Relaxed structures from a DFT study of these cases:
- bis(tert-butylimido)bis(dimethylamido)molybdenum adsorbed on bare C54-TiSi2(001)
- the reaction Mo(NtBu)2(NMe2)2 → Mo(NtBu)2(NMe2)* + NMe2* (Mo(NtBu)2(NMe2)2 = bis(tert-butylimido)bis(dimethylamido)molybdenum) on bare C54-TiSi2(001)
- the reaction Mo(NtBu)2(NMe2)2 → Mo(NtBu)(NMe2)2* + NtBu* (Mo(NtBu)2(NMe2)2 = bis(tert-butylimido)bis(dimethylamido)molybdenum) on bare C54-TiSi2(001)

They can include metastable forms and reference structures, such as a clean host or a free molecule. Learned potentials proposed many of the starting structures, and made any amorphous part.

A slab (C12H30MoN4Si64Ti32), relaxed in r2SCAN+rVV10 with the first 48 atoms held:
143
Lattice="12.5473 0 0 -1.763 12.492 0 0 0 30" pbc="T T F"
Si 4.962 0.254 6
Ti 2.242 0.781 6
Si 12.07 1.307 6
Si 9.447 1.816 6
Ti 6.727 2.342 6
Si 4.008 2.869 6
Si 1.384 3.377 6
Ti 11.212 3.904 6
Si 8.493 4.43 6
Si 5.869 4.939 6
Ti 3.15 5.465 6
Si 0.43 5.992 6
Si 10.354 6.5 6
Ti 7.634 7.027 6
Si 4.915 7.553 6
Si 2.292 8.062 6
Ti -0.428 8.588 6
Si 9.4 9.115 6
Si 6.776 9.623 6
Ti 4.057 10.15 6
Si 1.338 10.676 6
Si -1.286 11.184 6
Ti 8.542 11.711 6
Si 5.822 12.238 6
Ti 0 0 8.127
Si 9.828 0.527 8.127
Si 7.204 1.035 8.127
Ti 4.485 1.562 8.127
Si 1.765 2.088 8.127
Si 11.689 2.596 8.127
Ti 8.97 3.123 8.127
Si 6.25 3.65 8.127
Si 3.627 4.158 8.127
Ti 0.907 4.684 8.127
Si 10.735 5.211 8.127
Si 8.112 5.719 8.127
Ti 5.392 6.246 8.127
Si 2.673 6.773 8.127
Si 0.049 7.281 8.127
Ti 9.877 7.808 8.127
Si 7.158 8.334 8.127
Si 4.534 8.842 8.127
Ti 1.814 9.369 8.127
Si -0.905 9.896 8.127
Si 9.019 10.404 8.127
Ti 6.299 10.93 8.127
Si 3.58 11.457 8.127
Si 0.956 11.965 8.127
Si 0.831 1.191 10.231
Si 8.042 2.064 10.236
Si 0.893 8.313 10.244
Ti 8.083 9.363 10.243
Ti 0.049 10.876 10.203
Si 3.572 0.491 10.324
Ti 10.726 1.569 10.311
Si 5.397 2.6 10.329
Ti 2.689 3.14 10.278
Si 9.877 4.181 10.26
Si 4.452 5.199 10.308
Si 1.838 5.718 10.271
Ti 11.641 6.25 10.258
Si 8.923 6.835 10.294
Si 6.311 7.309 10.253
Ti 3.592 7.832 10.28
Si 10.809 8.849 10.349
Si 5.332 9.894 10.254
Si 2.744 10.441 10.335
Si 9.906 11.394 10.284
Si 7.249 11.901 10.285
Ti 4.526 12.49 10.287
Si -0.021 3.681 10.364
Ti 7.183 4.684 10.352
Si -0.468 12.281 12.058
Si 11.157 0.09 12.338
Si 7.791 3.173 12.338
Si 0.504 9.486 12.292
Si 5.068 11.095 12.347
Ti 8.525 0.719 12.357
Si 5.778 1.351 12.433
Si 3.249 1.815 12.36
Si 10.345 3.087 12.375
Si 2.111 4.526 12.369
Ti 9.378 5.52 12.376
Si 6.65 6.179 12.359
Si 4.091 6.482 12.361
Ti 1.383 7.044 12.402
Ti 5.805 8.591 12.412
Si 3.082 9.196 12.435
Si -0.459 5.09 12.501
Si 11.231 7.479 12.463
Si 8.633 8.195 12.469
Si 7.661 10.56 12.46
Ti 4.974 3.932 12.647
Ti 0.493 2.197 12.671
Ti 10.481 10.267 12.669
Ti 2.08 11.781 12.739
Mo -0.341 12.458 14.303
N 0.662 1.757 14.584
N 5.263 4.177 14.577
N 1.526 11.942 14.634
N 10.907 10.753 14.774
H 6.945 2.931 14.861
H 3.528 5.328 14.934
H 4.254 11.641 15.017
H 11.179 3.492 15.096
H -0.041 9.387 15.055
H 9.238 12.017 15.121
H 0.945 4.403 15.221
C 6.418 3.754 15.345
H 4.995 1.363 15.392
C 4.487 5.093 15.393
H 10.899 8.726 15.412
H 3.395 10.152 15.447
H 7.135 4.582 15.481
H 5.029 6.042 15.548
C -1.015 9.62 15.484
H 8.95 10.306 15.471
C 9.691 11.112 15.529
H 10.79 1.904 15.775
C 3.595 11.181 15.757
C 0.354 2.418 15.865
C 11.415 2.792 15.899
H 2.262 3.436 15.891
C 2.294 11.974 15.895
C 1.205 3.683 15.999
C 4.416 0.937 16.213
H 3.522 1.552 16.327
H 6.116 3.419 16.347
H 4.293 4.658 16.383
H -0.883 9.856 16.546
H 9.925 11.275 16.589
H 4.124 11.161 16.714
H 11.166 3.264 16.853
H 1.388 10.271 16.879
H 0.118 0.553 16.962
H 1.049 4.152 16.975
C 1.489 11.345 17.037
H 5.005 0.999 17.132
H 1.719 1.303 17.138
C 0.651 1.502 17.054
H 0.488 11.774 17.111
H 0.329 1.972 17.986
H 1.995 11.504 17.992

A slab (C12H30MoN4Si64Ti32), relaxed in r2SCAN+rVV10 with the first 48 atoms held:
143
Lattice="12.5473 0 0 -1.763 12.492 0 0 0 30" pbc="T T F"
Si 4.962 0.254 6
Ti 2.242 0.781 6
Si 12.07 1.307 6
Si 9.447 1.816 6
Ti 6.727 2.342 6
Si 4.008 2.869 6
Si 1.384 3.377 6
Ti 11.212 3.904 6
Si 8.493 4.43 6
Si 5.869 4.939 6
Ti 3.15 5.465 6
Si 0.43 5.992 6
Si 10.354 6.5 6
Ti 7.634 7.027 6
Si 4.915 7.553 6
Si 2.292 8.062 6
Ti -0.428 8.588 6
Si 9.4 9.115 6
Si 6.776 9.623 6
Ti 4.057 10.15 6
Si 1.338 10.676 6
Si -1.286 11.184 6
Ti 8.542 11.711 6
Si 5.822 12.238 6
Ti 0 0 8.127
Si 9.828 0.527 8.127
Si 7.204 1.035 8.127
Ti 4.485 1.562 8.127
Si 1.765 2.088 8.127
Si 11.689 2.596 8.127
Ti 8.97 3.123 8.127
Si 6.25 3.65 8.127
Si 3.627 4.158 8.127
Ti 0.907 4.684 8.127
Si 10.735 5.211 8.127
Si 8.112 5.719 8.127
Ti 5.392 6.246 8.127
Si 2.673 6.773 8.127
Si 0.049 7.281 8.127
Ti 9.877 7.808 8.127
Si 7.158 8.334 8.127
Si 4.534 8.842 8.127
Ti 1.814 9.369 8.127
Si -0.905 9.896 8.127
Si 9.019 10.404 8.127
Ti 6.299 10.93 8.127
Si 3.58 11.457 8.127
Si 0.956 11.965 8.127
Si 8.069 2.028 10.232
Si 4.503 5.182 10.242
Ti 8.083 9.367 10.24
Ti 4.516 12.481 10.232
Si 3.543 0.56 10.278
Si 0.915 1.083 10.263
Ti 10.747 1.56 10.31
Si 5.44 2.541 10.278
Ti 2.709 3.112 10.256
Si -0.039 3.676 10.325
Si 9.883 4.18 10.331
Ti 7.178 4.682 10.343
Si 1.876 5.672 10.285
Ti -0.863 6.247 10.29
Si 8.95 6.793 10.321
Si 6.31 7.304 10.257
Ti 3.599 7.819 10.335
Si 0.904 8.327 10.265
Si 10.81 8.821 10.253
Si 5.35 9.943 10.287
Si 2.728 10.446 10.253
Ti 0.029 10.927 10.299
Si 9.842 11.448 10.256
Si 7.239 11.92 10.284
Si 7.65 3.096 12.324
Si 11.114 7.623 12.336
Si -0.689 12.284 12.305
Si 11.172 0.084 12.375
Ti 8.52 0.7 12.384
Si 5.808 1.191 12.441
Si 3.314 1.961 12.407
Ti 0.434 2.348 12.435
Si 10.243 2.94 12.423
Ti 5.033 3.876 12.366
Si 2.261 4.383 12.439
Si 6.671 6.212 12.377
Si 4.135 6.288 12.354
Ti 1.484 7.024 12.378
Ti 5.765 8.632 12.388
Si 3.085 9.364 12.384
Si 0.519 9.466 12.374
Ti 10.357 10.124 12.372
Si 4.888 11.256 12.43
Ti 2.143 11.764 12.381
Si -0.273 4.984 12.485
Si 8.478 8.182 12.462
Si 7.667 10.555 12.462
Ti 9.437 5.49 12.562
N 2.2 0.814 13.346
H 2.034 6.468 14.419
H 9.281 1.544 14.549
Mo 11.2 4.163 14.601
H 0.513 7.481 14.586
H 1.5 11.12 14.614
H 4.431 0.009 14.702
N 9.431 5.397 14.686
C 2.328 0.582 14.847
H 8.165 3.696 14.875
H -0.938 11.499 14.985
C 1.345 6.99 15.107
H 10.429 7.225 15.056
C 1.716 12.098 15.079
H 0.192 0.644 15.223
H 3.509 2.375 15.19
H 7.414 5.244 15.299
H 10.385 0.446 15.426
H 1.766 2.594 15.37
C 8.342 4.658 15.354
H 8.692 7.24 15.404
C -0.719 12.48 15.417
C 9.853 1.406 15.475
N -0.184 5.098 15.543
C 9.607 6.637 15.46
C 2.592 1.902 15.551
H 1.933 7.761 15.608
N 10.741 2.532 15.684
H 2.497 4.632 15.779
C 0.82 5.958 16.117
H 1.865 11.891 16.141
H 9.128 1.345 16.299
H 8.584 4.486 16.412
H 9.814 6.403 16.512
H -0.606 12.36 16.498
H 2.681 1.739 16.628
C 2.005 5.125 16.618
H -0.615 7.366 16.951
C 11.241 2.459 17.057
H 2.731 5.771 17.116
H 11.731 1.493 17.242
H 11.952 3.257 17.251
H 1.672 4.364 17.327
C 0.177 6.702 17.297
H 10.411 2.541 17.773
H 0.931 7.298 17.816
H -0.254 5.989 18.002

A slab (C12H30MoN4Si64Ti32), relaxed in r2SCAN+rVV10 with the first 48 atoms held:
143
Lattice="12.5473 0 0 -1.763 12.492 0 0 0 30" pbc="T T F"
Si 4.962 0.254 6
Ti 2.242 0.781 6
Si 12.07 1.307 6
Si 9.447 1.816 6
Ti 6.727 2.342 6
Si 4.008 2.869 6
Si 1.384 3.377 6
Ti 11.212 3.904 6
Si 8.493 4.43 6
Si 5.869 4.939 6
Ti 3.15 5.465 6
Si 0.43 5.992 6
Si 10.354 6.5 6
Ti 7.634 7.027 6
Si 4.915 7.553 6
Si 2.292 8.062 6
Ti -0.428 8.588 6
Si 9.4 9.115 6
Si 6.776 9.623 6
Ti 4.057 10.15 6
Si 1.338 10.676 6
Si -1.286 11.184 6
Ti 8.542 11.711 6
Si 5.822 12.238 6
Ti 0 0 8.127
Si 9.828 0.527 8.127
Si 7.204 1.035 8.127
Ti 4.485 1.562 8.127
Si 1.765 2.088 8.127
Si 11.689 2.596 8.127
Ti 8.97 3.123 8.127
Si 6.25 3.65 8.127
Si 3.627 4.158 8.127
Ti 0.907 4.684 8.127
Si 10.735 5.211 8.127
Si 8.112 5.719 8.127
Ti 5.392 6.246 8.127
Si 2.673 6.773 8.127
Si 0.049 7.281 8.127
Ti 9.877 7.808 8.127
Si 7.158 8.334 8.127
Si 4.534 8.842 8.127
Ti 1.815 9.369 8.127
Si -0.905 9.896 8.127
Si 9.019 10.404 8.127
Ti 6.299 10.931 8.127
Si 3.58 11.457 8.127
Si 0.956 11.965 8.127
Si 3.584 0.499 10.237
Ti 7.165 4.687 10.237
Si 1.801 5.772 10.23
Si 8.977 6.738 10.246
Ti 3.616 7.81 10.245
Si 7.206 12.001 10.233
Ti 10.754 1.551 10.304
Si 8.037 2.138 10.295
Si 5.404 2.617 10.251
Ti 2.717 3.13 10.337
Si 0.018 3.598 10.304
Si 9.917 4.134 10.258
Si 4.444 5.259 10.282
Ti -0.875 6.238 10.278
Si 6.342 7.236 10.279
Si 0.859 8.371 10.268
Si 10.787 8.886 10.307
Ti 8.077 9.361 10.32
Si 5.393 9.865 10.25
Si 2.759 10.355 10.279
Ti 0.036 10.926 10.256
Ti 4.517 12.489 10.348
Si 0.918 1.019 10.362
Si 9.871 11.453 10.378
Si 3.255 1.599 12.33
Si 2.189 4.696 12.306
Si 11.14 7.6 12.349
Si 8.579 7.85 12.336
Si 7.562 10.88 12.294
Ti 8.424 0.798 12.412
Si 5.77 1.522 12.39
Si 10.196 2.931 12.353
Si 7.593 3.502 12.448
Ti 4.88 3.95 12.365
Si -0.398 4.818 12.374
Ti 9.467 5.443 12.401
Si 6.747 5.883 12.441
Ti 1.297 7.074 12.389
Ti 5.9 8.528 12.373
Si 3.148 9.031 12.443
Si 0.542 9.627 12.376
Si 5.015 10.946 12.391
Ti 2.363 11.688 12.373
Si -0.392 12.154 12.447
Si 11.201 0.258 12.515
Si 4.02 6.608 12.46
Ti 0.567 2.294 12.661
Ti 10.274 10.139 12.692
H 8.735 1.583 14.403
N 0.774 2.189 14.587
N 9.892 9.673 14.578
Mo -0.016 0.378 14.675
H 2.97 3.865 14.655
H 1.321 12.383 14.704
H 7.915 10.36 14.805
H 6.901 12.276 14.756
H 0.718 4.931 14.911
H 10.682 7.785 15.118
H -0.681 9.105 15.056
C 8.639 0.794 15.175
H 8.181 8.684 15.332
C 10.836 8.862 15.323
C 8.631 9.692 15.286
H 3.322 2.303 15.427
C 2.786 3.248 15.542
H 1.346 10.758 15.461
N 11.058 0.572 15.641
H 10.127 3.072 15.58
C 1.015 11.802 15.584
H 7.674 0.948 15.66
C 1.282 2.996 15.727
C 0.553 4.339 15.811
N -0.411 11.901 15.792
H -0.521 4.19 15.926
C 9.797 1.016 16.168
H 8.772 10.036 16.319
H 3.19 3.779 16.408
H 10.712 9.01 16.4
H 1.564 12.217 16.445
C 9.86 2.517 16.483
H 0.918 4.911 16.668
H 8.888 2.871 16.837
C 1.124 2.288 17.08
C -0.753 11.388 17.105
H 1.8 1.438 17.151
H 0.106 1.926 17.223
H 10.715 11.348 17.235
H 7.597 11.664 17.237
H 10.605 2.722 17.251
H -0.343 10.38 17.252
C 9.507 0.23 17.455
H 8.607 0.614 17.94
H 1.367 2.986 17.884
H -0.331 12.02 17.902
H 10.345 0.33 18.146
